Relaxed surfaces of ScAl2Te4 (R-3m)

Miller indices refer to the conventional cell with roughly a = 4.2 Å, c = 43.0 Å. A slab's termination, or an adsorbate's site, needn't be the most stable one. Unless it was free, the lattice is the bulk crystal's, which may come from another functional.

A (0001) slab (2 Al, 1 Sc and 4 Te atoms), relaxed in r2SCAN+rVV10:
7
Lattice="4.1578 0 0 -2.0789 3.6008 0 0 0 25.7448" pbc="T T F"
Te 0 0 7.462
Al 2.079 1.2 8.646
Te 2.079 1.2 11.23
Sc 0 0 12.872
Te 0 2.401 14.515
Al 0 2.401 17.099
Te 0 0 18.282
